Relaxed structures from a DFT study of these cases:
- the reaction Hf* + F* + Hhfac(g) → Hf(hfac)* + HF(g) at a top Hf atom (originally bonded to already come out onto the surface, 6.3 Å from its site, and has 6 F) on fluorinated monoclinic HfO2(-111), with 18.3 F per nm²
- the reaction Hf(hfac)* + 3 F* → Hf vacancy + HfF3(hfac)(g) at a top Hf atom (originally bonded to already come out onto the surface, 6.3 Å from its site, and has 6 F) on fluorinated monoclinic HfO2(-111), with 18.3 F per nm²
- the reaction Hf* + 4 F* → Hf vacancy + HfF4(g) at a top Hf atom (originally bonded to already come out onto the surface, 6.3 Å from its site, and has 6 F) on fluorinated monoclinic HfO2(-111), with 18.3 F per nm²
- the reaction Hf* + 4 F* + Hhfac(g) → Hf vacancy + HfF3(hfac)(g) + HF(g) at a top Hf atom (originally bonded to already come out onto the surface, 6.3 Å from its site, and has 6 F) on fluorinated monoclinic HfO2(-111), with 18.3 F per nm²
- a top Hf atom (originally bonded to already come out onto the surface, 6.3 Å from its site, and has 6 F) carrying 1 hfac (the surface has 1 F fewer) on fluorinated monoclinic HfO2(-111), with 18.3 F per nm²

They can include metastable forms and reference structures, such as a clean host or a free molecule. Learned potentials proposed many of the starting structures, and made any amorphous part.

A slab (C5F53HHf36O50), relaxed in r2SCAN+rVV10 with the first 48 atoms held:
145
Lattice="11.8704 0 0 -4.9449 11.0328 0 0 0 30" pbc="T T F"
F 9.338 1.95 6.002
F 3.736 5.632 6
F -1.868 9.308 6
F 6.496 1.331 6.55
F 0.893 5.012 6.549
F 7.156 8.689 6.55
F 2.478 2.904 6.79
F 8.741 6.584 6.793
F 3.136 10.257 6.793
F -0.059 2.375 6.91
F 6.208 6.051 6.912
F 0.603 9.726 6.913
F 7.902 3.656 7.112
F 2.297 7.333 7.113
F -3.308 11.009 7.113
F 10.588 0.273 7.436
F 4.982 3.952 7.436
F -0.624 7.63 7.437
O 4.238 0.622 7.831
Hf 9.644 2.478 7.787
O -1.368 4.301 7.831
Hf 4.039 6.155 7.787
O 4.898 7.978 7.832
Hf -1.566 9.832 7.787
Hf 6.326 0.195 8.047
Hf 0.721 3.875 8.045
Hf 6.986 7.552 8.046
Hf 3.796 2.488 8.232
Hf -1.809 6.166 8.234
Hf 4.457 9.844 8.233
F 8.348 0.873 8.5
F 2.743 4.551 8.499
F -2.862 8.229 8.502
Hf 0.484 0.349 8.714
Hf 6.749 4.027 8.713
Hf 1.143 7.705 8.713
F 1.806 2.053 8.871
O 5.873 2.157 8.941
F 8.072 5.729 8.873
O 0.267 5.835 8.941
F 2.467 9.407 8.875
O 6.533 9.512 8.942
O -0.677 2.062 9.205
O 5.588 5.74 9.205
O -0.017 9.419 9.206
O 8.494 3.226 9.455
O 2.889 6.904 9.455
O -2.716 10.583 9.456
O 3.801 2.896 10.187
O -1.782 6.603 10.163
O 4.471 10.298 10.171
O 6.605 0.183 10.509
O 1.014 3.873 10.51
O 7.256 7.556 10.476
O 0.216 0.275 10.795
O 6.48 3.936 10.819
O 0.882 7.62 10.821
Hf 5.492 1.984 11.125
Hf -0.104 5.649 11.103
Hf 6.134 9.34 11.1
Hf -0.268 2.309 11.245
O 4.859 7.772 11.223
O 4.204 0.416 11.291
O -1.386 4.087 11.251
Hf 5.976 5.99 11.288
Hf 0.394 9.673 11.319
Hf 8.544 3.494 11.519
O 4.022 5.358 11.546
Hf 2.934 7.157 11.486
Hf -2.673 10.86 11.491
O 9.674 1.692 11.622
O -1.563 9.056 11.594
Hf -2.857 7.474 11.694
Hf 8.386 0.099 11.768
Hf 2.798 3.758 11.792
O 1.756 1.835 12.049
O 8.026 5.55 11.983
O 2.461 9.199 12.049
O 7.243 1.894 12.301
O 1.634 5.595 12.336
O -3.966 9.299 12.26
O -1.212 6.491 12.625
O 4.481 2.835 12.704
O 5.107 10.156 12.659
F -0.178 2.723 13.312
O 5.986 6.309 13.328
O 0.512 10.043 13.358
O 8.707 3.684 13.592
O 3.265 7.311 13.585
O -2.324 10.982 13.738
O -3.241 7.363 13.843
O 2.404 3.699 13.935
O 8.064 0.025 13.967
F 0.7 7.538 13.96
Hf 7.672 5.388 14.09
Hf 1.426 1.764 14.237
Hf 2.181 9.108 14.166
O 0.21 0.135 14.252
Hf -3.516 9.377 14.429
Hf 7.71 2.124 14.471
F 0.012 5.23 14.522
Hf 2.028 5.723 14.492
O 6.44 3.806 14.555
Hf -1.277 6.903 14.6
F 6.302 8.734 14.579
F 5.666 1.363 14.689
Hf 5.225 10.788 14.691
F 9.778 1.71 14.762
Hf 4.49 3.401 14.799
O -1.505 8.874 14.889
O 3.997 5.328 15.02
Hf 4.935 7.097 15.017
Hf -0.616 10.723 15
F 3.314 1.664 15.23
F 4.03 9.085 15.207
F 9.301 5.552 15.417
F 6.757 6.308 15.704
F 2.261 7.46 15.714
F 1.175 9.872 15.76
F 0.833 2.323 15.935
F -3.743 9.503 16.3
F 7.699 1.954 16.352
F 1.654 5.07 16.381
F -0.447 6.813 16.506
F 5.469 10.659 16.557
F 4.702 3.188 16.675
F -1.027 10.769 16.839
F 4.762 7.226 16.9
F -0.922 4.057 17.171
Hf 0.164 5.401 17.955
F 3.199 9.094 18.196
O 1.579 6.948 18.469
F 3.207 2.194 18.941
C 2.753 6.878 18.91
O 1.534 4.296 18.993
C 3.439 5.696 19.227
C 3.388 8.248 19.21
C 2.773 4.487 19.261
F -0.998 5.982 19.316
H 4.477 5.742 19.514
F 4.688 8.166 19.478
C 3.49 3.22 19.74
F 4.813 3.385 19.783
F 2.768 8.751 20.291
F 3.062 2.923 20.977

A slab (C5F53HHf36O50), relaxed in r2SCAN+rVV10 with the first 48 atoms held:
145
Lattice="11.8704 0 0 -4.9449 11.0328 0 0 0 30" pbc="T T F"
F 9.338 1.95 6.002
F 3.736 5.632 6
F -1.868 9.308 6
F 6.496 1.331 6.55
F 0.893 5.012 6.549
F 7.156 8.689 6.55
F 2.478 2.904 6.79
F 8.741 6.584 6.793
F 3.136 10.257 6.793
F -0.059 2.375 6.91
F 6.208 6.051 6.912
F 0.603 9.726 6.913
F 7.902 3.656 7.112
F 2.297 7.333 7.113
F -3.308 11.009 7.113
F 10.588 0.273 7.436
F 4.982 3.952 7.436
F -0.624 7.63 7.437
O 4.238 0.622 7.831
Hf 9.644 2.478 7.787
O -1.368 4.301 7.831
Hf 4.039 6.155 7.787
O 4.898 7.978 7.832
Hf -1.566 9.832 7.787
Hf 6.326 0.195 8.047
Hf 0.721 3.875 8.045
Hf 6.986 7.552 8.046
Hf 3.796 2.488 8.232
Hf -1.809 6.166 8.234
Hf 4.457 9.844 8.233
F 8.348 0.873 8.5
F 2.743 4.551 8.499
F -2.862 8.229 8.502
Hf 0.484 0.349 8.714
Hf 6.749 4.027 8.713
Hf 1.143 7.705 8.713
F 1.806 2.053 8.871
O 5.873 2.157 8.941
F 8.072 5.729 8.873
O 0.267 5.835 8.941
F 2.467 9.407 8.875
O 6.533 9.512 8.942
O -0.677 2.062 9.205
O 5.588 5.74 9.205
O -0.017 9.419 9.206
O 8.494 3.226 9.455
O 2.889 6.904 9.455
O -2.716 10.583 9.456
O 3.789 2.903 10.185
O -1.808 6.574 10.174
O 4.481 10.282 10.174
O 6.594 0.202 10.469
O 0.978 3.812 10.478
O 7.287 7.563 10.501
O 0.226 0.261 10.809
O 6.484 3.935 10.808
O 0.857 7.635 10.809
Hf 5.489 1.976 11.068
Hf -0.088 5.64 11.089
Hf 6.158 9.317 11.095
Hf -0.291 2.295 11.245
O 4.885 7.77 11.218
O 4.195 0.43 11.271
O -1.382 4.071 11.326
Hf 5.969 5.987 11.291
Hf 0.366 9.675 11.314
Hf 8.535 3.49 11.52
O 4.047 5.349 11.532
Hf 2.913 7.133 11.506
Hf -2.67 10.837 11.511
O 9.632 1.686 11.567
O -1.583 9.041 11.564
Hf 8.354 0.108 11.718
Hf -2.85 7.458 11.742
Hf 2.74 3.824 11.786
O 8.005 5.533 12.029
O 2.41 9.231 11.981
O 1.74 1.834 12.108
O 1.665 5.588 12.133
O 7.217 1.895 12.293
O -3.975 9.279 12.359
O -1.175 6.501 12.636
O 4.507 2.88 12.664
O 5.133 10.22 12.651
F -0.286 2.436 13.346
O 5.907 6.181 13.371
O 0.445 10.041 13.371
O 3.433 7.514 13.519
O 8.717 3.629 13.622
O -2.298 10.941 13.639
O 8.055 0.007 13.904
O 2.422 3.636 13.918
O -3.226 7.303 13.878
F 0.8 7.499 14.005
Hf 7.679 5.369 14.126
Hf 2.151 9.081 14.07
Hf 1.443 1.653 14.197
F 0.091 4.974 14.269
O 0.202 0.043 14.454
Hf 7.727 2.069 14.459
F 6.137 8.649 14.463
Hf -3.499 9.314 14.533
F 5.648 1.312 14.645
Hf 4.529 3.247 14.599
O 6.453 3.732 14.584
Hf -1.112 6.767 14.601
Hf 5.174 10.608 14.622
F 9.756 1.526 14.954
Hf 4.732 6.907 14.954
O -1.473 8.712 14.993
Hf -0.675 10.594 15.139
O 3.978 5.07 15.204
F 3.317 1.692 15.276
F 9.388 5.464 15.412
F 3.822 9.166 15.362
Hf 1.793 5.048 15.473
F 0.898 2.854 15.708
F 6.647 6.147 15.719
F 1.115 9.563 15.742
F 2.601 6.943 15.795
F -2.673 10.62 15.986
F 0.169 6.288 16.19
F 7.748 8.581 16.315
F 7.659 1.989 16.364
F 5.699 10.279 16.619
F 4.969 2.961 16.833
F 5.098 7.705 16.79
F 4.634 0.167 16.903
F 2.107 4.467 17.215
F -2.133 7.044 17.68
Hf 6.412 8.838 18.032
C 5.232 3.18 18.251
H 7.831 3.889 18.349
F -1.919 4.959 18.255
C 5.779 4.633 18.372
C 7.212 4.771 18.42
O 4.94 5.509 18.389
C 7.813 5.987 18.541
F 6.056 2.224 18.599
C -2.533 6.1 18.569
O 7.231 7.133 18.667
F -4.212 10.099 18.679
F 4.074 3.022 18.829
F 5.019 9.129 19.262
F -2.113 6.492 19.773

A slab (C5F53HHf36O50), relaxed in r2SCAN+rVV10 with the first 48 atoms held:
145
Lattice="11.8704 0 0 -4.9449 11.0328 0 0 0 30" pbc="T T F"
F 9.338 1.95 6.002
F 3.736 5.632 6
F -1.868 9.308 6
F 6.496 1.331 6.55
F 0.893 5.012 6.549
F 7.156 8.689 6.55
F 2.478 2.904 6.79
F 8.741 6.584 6.793
F 3.136 10.257 6.793
F -0.059 2.375 6.91
F 6.208 6.051 6.912
F 0.603 9.726 6.913
F 7.902 3.656 7.112
F 2.297 7.333 7.113
F -3.308 11.009 7.113
F 10.588 0.273 7.436
F 4.982 3.952 7.436
F -0.624 7.63 7.437
O 4.238 0.622 7.831
Hf 9.644 2.478 7.787
O -1.368 4.301 7.831
Hf 4.039 6.155 7.787
O 4.898 7.978 7.832
Hf -1.566 9.832 7.787
Hf 6.326 0.195 8.047
Hf 0.721 3.875 8.045
Hf 6.986 7.552 8.046
Hf 3.796 2.488 8.232
Hf -1.809 6.166 8.234
Hf 4.457 9.844 8.233
F 8.348 0.873 8.5
F 2.743 4.551 8.499
F -2.862 8.229 8.502
Hf 0.484 0.349 8.714
Hf 6.749 4.027 8.713
Hf 1.143 7.705 8.713
F 1.806 2.053 8.871
O 5.873 2.157 8.941
F 8.072 5.729 8.873
O 0.267 5.835 8.941
F 2.467 9.407 8.875
O 6.533 9.512 8.942
O -0.677 2.062 9.205
O 5.588 5.74 9.205
O -0.017 9.419 9.206
O 8.494 3.226 9.455
O 2.889 6.904 9.455
O -2.716 10.583 9.456
O 3.787 2.894 10.178
O -1.812 6.574 10.174
O 4.48 10.276 10.177
O 6.598 0.196 10.467
O 0.967 3.811 10.467
O 7.285 7.562 10.51
O 0.226 0.261 10.809
O 6.485 3.931 10.807
O 0.854 7.637 10.808
Hf 5.501 1.967 11.049
Hf -0.097 5.64 11.084
Hf 6.156 9.32 11.101
Hf -0.299 2.292 11.246
O 4.889 7.766 11.238
O 4.2 0.432 11.279
O -1.388 4.07 11.336
Hf 5.966 5.983 11.3
Hf 0.367 9.669 11.317
Hf 8.529 3.491 11.53
O 4.039 5.348 11.512
Hf 2.913 7.132 11.511
Hf -2.666 10.839 11.509
O 9.627 1.687 11.571
O -1.584 9.043 11.567
Hf 8.358 0.101 11.728
Hf -2.855 7.455 11.747
Hf 2.724 3.833 11.758
O 7.998 5.531 12.04
O 2.415 9.222 11.987
O 1.738 1.836 12.103
O 1.657 5.589 12.117
O 7.208 1.887 12.301
O -3.965 9.29 12.362
O 4.516 2.914 12.62
O -1.178 6.501 12.633
O 5.136 10.224 12.65
F -0.283 2.441 13.35
O 5.879 6.114 13.392
O 0.445 10.026 13.372
O 3.427 7.482 13.534
O 8.683 3.625 13.637
O -2.279 10.976 13.657
O 2.426 3.651 13.885
O -3.242 7.296 13.874
O 3.104 11.021 13.903
F 0.8 7.491 14.014
Hf 2.157 9.063 14.075
Hf 1.448 1.664 14.191
Hf 7.665 5.36 14.153
F 0.096 4.976 14.264
O 0.211 0.052 14.445
F 6.129 8.627 14.425
Hf 7.708 2.039 14.475
Hf 4.521 3.249 14.525
Hf -3.508 9.312 14.528
F 5.592 1.313 14.587
Hf -1.113 6.762 14.596
Hf 5.175 10.602 14.641
O 6.445 3.699 14.691
F 9.743 1.528 14.95
Hf 4.73 6.892 15
O -1.487 8.712 14.972
Hf -0.669 10.583 15.133
F 3.316 1.773 15.339
O 3.98 5.029 15.273
F 9.39 5.488 15.434
F 3.819 9.141 15.358
Hf 1.787 5.031 15.494
F 0.92 2.891 15.699
F 6.641 6.137 15.735
F 1.107 9.559 15.741
F 2.606 6.924 15.817
F -2.667 10.618 16.005
F 0.157 6.279 16.191
F 7.569 1.766 16.349
F 7.729 8.573 16.287
F 5.714 10.222 16.558
F 5.124 7.703 16.812
F 4.646 0.234 16.874
F 2.086 4.493 17.254
F -0.657 8.511 17.865
Hf 6.508 8.808 18.112
F 0.134 2.462 18.393
O -3.29 8.747 18.727
O 7.001 10.819 18.72
F 6.699 7.045 18.777
C -2.393 9.58 19.028
C 1.096 0.426 19.096
C -0.992 8.963 19.099
F 5.006 9.161 19.197
C -2.573 10.937 19.26
C 0.825 1.906 19.394
H 3.203 0.534 19.532
F -0.062 9.829 19.487
F 1.956 2.598 19.562
F -0.978 7.918 19.925
F 0.098 2.011 20.512
